Relaxed structures: Fm-3m BaF2(111) on R-3c Fe2O3(0001)

4 cells of BaF2(111) on 3 of Fe2O3(0001), with [01-1] along [10-10]; the film is strained by −0.7% and −0.7% in the plane and +0.7% along its normal. The learned potential PET-MAD placed the film on the substrate, for up to three pairs of terminations. DFT then relaxed up to 6 Å on each side of the interface, with the rest of the substrate held and the rest of the film rigid, and the same atoms of each slab alone.

The interface (24 Ba, 48 F, 60 Fe and 90 O atoms), relaxed in r2SCAN+rVV10:
222
Lattice="0 8.6473 0 -7.4888 -4.3237 0 0 0 56" pbc="T T F"
Fe -4.992 0.001 6.852
Fe 0 0.001 6.852
Fe -2.496 4.325 6.852
O -6.549 -2.823 6.979
O -4.163 -1.563 6.978
O -6.761 0.063 6.977
O -1.768 0.063 6.977
O -4.053 1.501 6.979
O -6.659 2.761 6.978
O -1.666 2.761 6.978
O -4.265 4.386 6.977
O -1.556 5.824 6.979
Fe -2.496 -1.441 7.86
Fe -4.992 2.882 7.86
Fe 0 2.882 7.86
Fe -4.993 -2.882 8.22
Fe -2.496 1.441 8.22
Fe 0 5.765 8.22
O -5.944 -1.443 9.213
O -3.267 -0.103 9.214
O -5.766 1.544 9.212
O -0.773 1.544 9.212
O -3.448 2.88 9.213
O -5.763 4.221 9.214
O -0.77 4.221 9.214
O -3.27 5.868 9.212
O -0.952 7.204 9.213
Fe -4.993 -0.001 10.079
Fe 0 -0.001 10.079
Fe -2.497 4.323 10.079
Fe -2.497 -1.441 10.622
Fe -4.993 2.882 10.622
Fe -0.001 2.882 10.622
O -6.722 -2.995 11.459
O -4.225 -1.329 11.459
O -6.527 0 11.459
O -1.534 0 11.459
O -4.225 1.329 11.459
O -6.722 2.995 11.459
O -1.729 2.995 11.459
O -4.03 4.324 11.459
O -1.729 5.652 11.459
Fe -4.992 -2.882 12.294
Fe -2.496 1.441 12.294
Fe 0 5.765 12.294
Fe -4.992 0 12.906
Fe 0 0 12.906
Fe -2.496 4.324 12.906
O -5.76 -1.554 13.742
O -3.263 0.113 13.742
O -5.955 1.441 13.742
O -0.962 1.441 13.742
O -3.263 2.77 13.742
O -5.76 4.436 13.742
O -0.767 4.436 13.742
O -3.458 5.765 13.742
O -0.767 7.093 13.742
Fe -2.496 -1.441 14.578
Fe -4.992 2.882 14.578
Fe 0 2.882 14.578
Fe -4.992 -2.882 15.189
Fe -2.496 1.441 15.189
Fe 0 5.765 15.189
O -6.722 -2.77 16.025
O -4.03 -1.441 16.025
O -6.722 -0.113 16.025
O -1.729 -0.113 16.025
O -4.225 1.554 16.025
O -6.527 2.882 16.025
O -1.534 2.882 16.025
O -4.225 4.211 16.025
O -1.729 5.878 16.025
Fe -4.992 0 16.86
Fe 0 0 16.86
Fe -2.496 4.324 16.86
Fe -2.496 -1.441 17.472
Fe -4.992 2.882 17.472
Fe 0 2.882 17.472
O -5.76 -1.329 18.308
O -3.458 0 18.308
O -5.76 1.329 18.308
O -0.767 1.329 18.308
O -3.263 2.995 18.308
O -5.955 4.324 18.308
O -0.962 4.324 18.308
O -3.263 5.652 18.308
O -0.767 7.319 18.308
Fe -4.992 -2.882 19.143
Fe -2.496 1.441 19.143
Fe 0 5.765 19.143
Fe -4.992 0 19.755
Fe 0 0 19.755
Fe -2.496 4.324 19.755
O -6.527 -2.882 20.591
O -4.225 -1.554 20.591
O -6.722 0.113 20.591
O -1.729 0.113 20.591
O -4.03 1.441 20.591
O -6.722 2.77 20.591
O -1.729 2.77 20.591
O -4.225 4.436 20.591
O -1.534 5.765 20.591
Fe -2.496 -1.441 21.426
Fe -4.992 2.882 21.426
Fe 0 2.882 21.426
Fe -4.992 -2.882 22.038
Fe -2.496 1.441 22.038
Fe 0 5.765 22.038
O -5.955 -1.441 22.874
O -3.263 -0.113 22.874
O -5.76 1.554 22.874
O -0.767 1.554 22.874
O -3.458 2.882 22.874
O -5.76 4.211 22.874
O -0.767 4.211 22.874
O -3.263 5.878 22.874
O -0.962 7.206 22.874
Fe -4.993 0 23.662
Fe 0 0 23.702
Fe -2.496 4.323 23.75
Fe -4.991 2.897 24.305
Fe -0.014 2.876 24.305
Fe -2.484 7.197 24.305
O -4.214 -1.371 25.103
O -6.568 0.01 25.103
O -4.195 1.358 25.102
O -6.704 -2.982 25.162
O -1.555 0.008 25.162
O -6.719 2.972 25.162
O -1.719 2.991 25.219
O -4.038 4.316 25.22
O -1.732 5.662 25.221
Fe -2.514 1.471 26.112
Fe -0.019 5.734 26.112
Fe -4.958 5.763 26.112
Fe -4.993 -0.001 26.402
Fe 0 8.646 26.5
Fe -2.496 4.322 26.703
O -5.665 -1.492 27.307
O -3.365 0.163 27.308
O -5.948 1.329 27.305
O -0.977 1.327 27.491
O -3.349 2.837 27.542
O -0.783 4.326 27.544
O -5.851 4.503 27.493
O -3.357 5.802 27.543
O -0.663 7.137 27.492
Fe -7.389 -1.576 27.784
Fe -2.433 -1.291 27.783
Fe -5.157 2.861 27.786
F -6.718 -1.957 29.622
F -2.446 -0.528 29.623
F -5.816 2.461 29.625
F -2.501 4.309 30.171
Ba -3.415 1.971 30.429
Ba -0.018 4.683 30.437
Ba -4.061 6.276 30.431
Ba -0.002 8.638 30.405
F -4.996 -0.012 31.258
F -1.111 2.099 31.428
F -5.117 4.228 31.431
F -1.274 6.622 31.428
F -3.703 2.104 33.049
F -3.811 -2.189 33.053
F -7.476 0.051 33.055
F -0.007 8.636 33.102
Ba -4.997 -0.012 33.99
Ba -1.223 2.166 34.023
Ba -5 4.278 34.023
Ba -1.282 6.493 34.023
F -6.246 -2.173 34.923
F -2.501 -0.012 34.923
F -6.246 2.15 34.923
F -2.501 4.312 34.923
F -4.998 -0.01 36.692
F -1.254 2.151 36.692
F -4.998 4.313 36.692
F -1.254 6.475 36.692
Ba -6.246 -2.173 37.596
Ba -2.502 -0.011 37.596
Ba -6.246 2.151 37.596
Ba -2.502 4.313 37.596
F -3.749 2.15 38.5
F -0.005 4.312 38.5
F -3.749 6.474 38.5
F -0.005 8.636 38.5
F -6.246 -2.172 40.269
F -2.502 -0.01 40.269
F -6.246 2.151 40.269
F -2.502 4.313 40.269
Ba -3.75 2.151 41.173
Ba -0.005 4.313 41.173
Ba -3.75 6.475 41.173
Ba -0.005 8.637 41.173
F -4.997 -0.012 42.077
F -1.253 2.15 42.077
F -4.997 4.312 42.077
F -1.253 6.474 42.077
F -3.75 2.151 43.846
F -0.006 4.313 43.846
F -3.75 6.475 43.846
F -0.006 8.637 43.846
Ba -4.999 -0.014 44.761
Ba -1.255 2.147 44.761
Ba -4.999 4.309 44.761
Ba -1.255 6.471 44.761
F -6.247 -2.172 45.683
F -2.502 -0.01 45.683
F -6.247 2.152 45.683
F -2.502 4.314 45.683
F -4.997 -0.013 47.412
F -1.253 2.149 47.412
F -4.997 4.311 47.412
F -1.253 6.473 47.412
Ba -6.244 -2.176 48.335
Ba -2.5 -0.014 48.335
Ba -6.244 2.147 48.335
Ba -2.5 4.309 48.335
F -3.75 2.151 49.179
F -0.006 4.313 49.179
F -3.75 6.475 49.179
F -0.006 8.636 49.179

The strained slab of Fm-3m BaF2(111) alone (24 Ba and 48 F atoms), relaxed in r2SCAN+rVV10:
72
Lattice="0 8.6473 0 -7.4888 -4.3237 0 0 0 33.6" pbc="T T F"
F -6.244 -2.175 7.007
F -2.501 -0.01 7.01
F -6.245 2.151 7.008
F -2.502 4.312 7.007
Ba -3.752 2.148 7.85
Ba -0.006 4.308 7.852
Ba -3.749 6.473 7.851
Ba -0.006 8.633 7.851
F -4.997 -0.014 8.772
F -1.254 2.147 8.772
F -4.998 4.309 8.773
F -1.253 6.472 8.773
F -3.749 2.149 10.5
F -0.004 4.311 10.502
F -3.747 6.475 10.501
F -0.004 8.635 10.5
Ba -4.998 -0.014 11.423
Ba -1.255 2.148 11.424
Ba -4.997 4.311 11.423
Ba -1.252 6.47 11.424
F -6.244 -2.175 12.338
F -2.5 -0.013 12.338
F -6.244 2.149 12.338
F -2.5 4.311 12.338
F -4.997 -0.012 14.107
F -1.252 2.15 14.107
F -4.997 4.312 14.107
F -1.252 6.473 14.107
Ba -6.245 -2.174 15.011
Ba -2.5 -0.013 15.011
Ba -6.245 2.149 15.011
Ba -2.5 4.311 15.011
F -3.748 2.149 15.914
F -0.004 4.311 15.914
F -3.748 6.472 15.914
F -0.004 8.634 15.914
F -6.245 -2.174 17.684
F -2.5 -0.012 17.684
F -6.245 2.15 17.684
F -2.5 4.312 17.684
Ba -3.748 2.149 18.588
Ba -0.004 4.311 18.588
Ba -3.748 6.473 18.588
Ba -0.004 8.635 18.588
F -4.996 -0.013 19.491
F -1.252 2.149 19.491
F -4.996 4.31 19.491
F -1.252 6.472 19.491
F -3.749 2.15 21.26
F -0.004 4.312 21.26
F -3.749 6.473 21.26
F -0.004 8.635 21.26
Ba -4.998 -0.016 22.176
Ba -1.254 2.146 22.176
Ba -4.998 4.307 22.176
Ba -1.254 6.469 22.176
F -6.245 -2.174 23.098
F -2.501 -0.012 23.098
F -6.245 2.15 23.098
F -2.501 4.312 23.098
F -4.996 -0.014 24.827
F -1.252 2.147 24.827
F -4.996 4.309 24.827
F -1.252 6.471 24.827
Ba -6.243 -2.178 25.75
Ba -2.499 -0.016 25.75
Ba -6.243 2.146 25.75
Ba -2.499 4.308 25.75
F -3.749 2.149 26.593
F -0.005 4.311 26.593
F -3.749 6.473 26.593
F -0.005 8.635 26.593
